Relaxed crystal structures

Fe5Si (Immm), relaxed in r2SCAN:
{"group": "Immm", "cell": {"a": 3.981, "b": 12.016, "c": 5.727}, "sites": [["Fe", "2a", 0, 0, 0], ["Fe", "2c", 0.5, 0.5, 0], ["Fe", "4h", 0, 0.3301, 0.5], ["Fe", "4j", 0.5, 0, 0.2481], ["Fe", "8l", 0, 0.1655, 0.249], ["Si", "4g", 0, 0.3327, 0]]}
